Relaxed structures from a DFT study of BF3 adsorbed on Si(100)-(2×1), with one F on each dimer atom

They can include metastable forms and reference structures, such as a clean host or a free molecule. Learned potentials proposed many of the starting structures, and made any amorphous part.

A slab (BF11H16Si56), relaxed in r2SCAN+rVV10 with the first 32 atoms held:
84
Lattice="10.8715 0 0 0 10.8715 0 0 0 27" pbc="T T F"
H 0.805 0.805 5.004
H 6.24 0.804 5
H 1.912 1.912 5.004
H 7.35 1.914 5
H 3.523 3.523 5.004
H 8.957 3.522 5
H 4.63 4.63 5.004
H 10.068 4.632 5
H 0.804 6.24 5
H 6.241 6.241 5.004
H 7.348 7.348 5.004
H 1.914 7.35 5
H 3.522 8.957 5
H 8.959 8.959 5.004
H 4.632 10.068 5
H 10.066 10.066 5.004
Si 0 0 5.927
Si 5.436 0 5.927
Si 2.718 2.718 5.927
Si 8.154 2.718 5.927
Si 0 5.436 5.927
Si 5.436 5.436 5.927
Si 2.718 8.154 5.927
Si 8.154 8.154 5.927
Si 4.077 1.359 7.286
Si 9.513 1.359 7.286
Si 1.359 4.077 7.286
Si 6.795 4.077 7.286
Si 4.077 6.795 7.286
Si 9.513 6.795 7.286
Si 1.359 9.513 7.286
Si 6.795 9.513 7.286
Si 8.135 0.019 8.642
Si 5.455 2.699 8.642
Si 10.854 2.74 8.642
Si 8.176 5.418 8.641
Si 2.698 5.456 8.646
Si 0.02 8.134 8.646
Si 5.414 8.172 8.641
Si 2.736 10.85 8.642
Si 1.359 1.359 9.928
Si 4.077 4.077 9.933
Si 6.795 6.795 9.928
Si 9.512 9.513 9.933
Si 6.795 1.359 10.064
Si 9.528 4.092 10.067
Si 1.359 6.795 10.075
Si 4.062 9.498 10.067
Si 0.003 0.002 11.258
Si 2.715 2.716 11.258
Si 5.438 5.439 11.258
Si 8.152 8.151 11.258
Si 8.166 2.73 11.437
Si 5.424 10.86 11.437
Si 0.01 5.446 11.484
Si 2.708 8.144 11.483
Si 9.572 1.328 12.709
Si 4.018 1.39 12.709
Si 1.429 4.02 12.746
Si 6.764 4.136 12.709
Si 4.134 6.725 12.745
Si 9.456 6.865 12.746
Si 6.826 9.454 12.709
Si 1.289 9.569 12.746
Si 2.214 0.501 13.939
Si 0.505 2.218 13.939
Si 4.988 3.166 13.893
Si 3.292 4.862 13.917
Si 7.653 5.941 13.939
Si 5.936 7.649 13.939
Si 10.298 8.728 13.918
Si 8.602 10.424 13.893
F 0.55 5.987 15.229
F 2.162 7.6 15.232
F 2.61 0.117 15.441
F 0.108 2.6 15.442
F 5.375 2.779 15.398
F 8.036 5.544 15.442
F 5.553 8.046 15.441
F 8.215 10.811 15.398
F 3.02 5.134 15.491
F 10.569 8.456 15.491
B 1.356 6.792 15.912
F 1.356 6.79 17.212

A slab (BF11H16Si56), relaxed in r2SCAN+rVV10 with the first 32 atoms held:
84
Lattice="10.8715 0 0 0 10.8715 0 0 0 27" pbc="T T F"
H 0.805 0.805 5.004
H 6.24 0.804 5
H 1.912 1.912 5.004
H 7.35 1.914 5
H 3.523 3.523 5.004
H 8.957 3.522 5
H 4.63 4.63 5.004
H 10.068 4.632 5
H 0.804 6.24 5
H 6.241 6.241 5.004
H 7.348 7.348 5.004
H 1.914 7.35 5
H 3.522 8.957 5
H 8.959 8.959 5.004
H 4.632 10.068 5
H 10.066 10.066 5.004
Si 0 0 5.927
Si 5.436 0 5.927
Si 2.718 2.718 5.927
Si 8.154 2.718 5.927
Si 0 5.436 5.927
Si 5.436 5.436 5.927
Si 2.718 8.154 5.927
Si 8.154 8.154 5.927
Si 4.077 1.359 7.286
Si 9.513 1.359 7.286
Si 1.359 4.077 7.286
Si 6.795 4.077 7.286
Si 4.077 6.795 7.286
Si 9.513 6.795 7.286
Si 1.359 9.513 7.286
Si 6.795 9.513 7.286
Si 8.135 0.019 8.642
Si 5.455 2.699 8.643
Si 10.851 2.74 8.643
Si 8.174 5.417 8.644
Si 2.697 5.455 8.642
Si 0.02 8.132 8.643
Si 5.418 8.173 8.643
Si 2.737 10.853 8.643
Si 1.361 1.364 9.93
Si 4.075 4.077 9.931
Si 6.797 6.796 9.933
Si 9.512 9.511 9.929
Si 6.799 1.362 10.066
Si 9.515 4.081 10.072
Si 1.353 6.787 10.069
Si 4.078 9.512 10.065
Si -0.001 0.003 11.25
Si 2.715 2.723 11.263
Si 5.434 5.437 11.258
Si 8.159 8.151 11.263
Si 2.716 8.147 11.449
Si 5.44 0.003 11.451
Si 8.158 2.721 11.461
Si 10.87 5.433 11.476
Si 9.572 1.304 12.726
Si 4.029 1.415 12.719
Si 1.411 4.016 12.748
Si 6.737 4.132 12.728
Si 4.122 6.736 12.725
Si 9.46 6.853 12.747
Si 6.851 9.463 12.721
Si 1.304 9.563 12.707
Si 2.232 0.482 13.911
Si 0.522 2.184 13.931
Si 4.933 3.219 13.932
Si 3.22 4.931 13.941
Si 7.626 5.957 13.917
Si 5.921 7.667 13.919
Si 10.375 8.672 13.93
Si 8.655 10.373 13.928
F 2.621 0.088 15.414
F 5.326 2.829 15.435
F 5.539 8.05 15.426
F 10.791 8.33 15.436
F 8.262 10.763 15.43
F 0.17 2.492 15.46
F 2.854 5.32 15.451
F 10.663 5.323 15.451
F 7.96 5.589 15.456
B 10.079 5.306 16.647
F 9.674 4.171 17.154
F 9.981 6.417 17.328
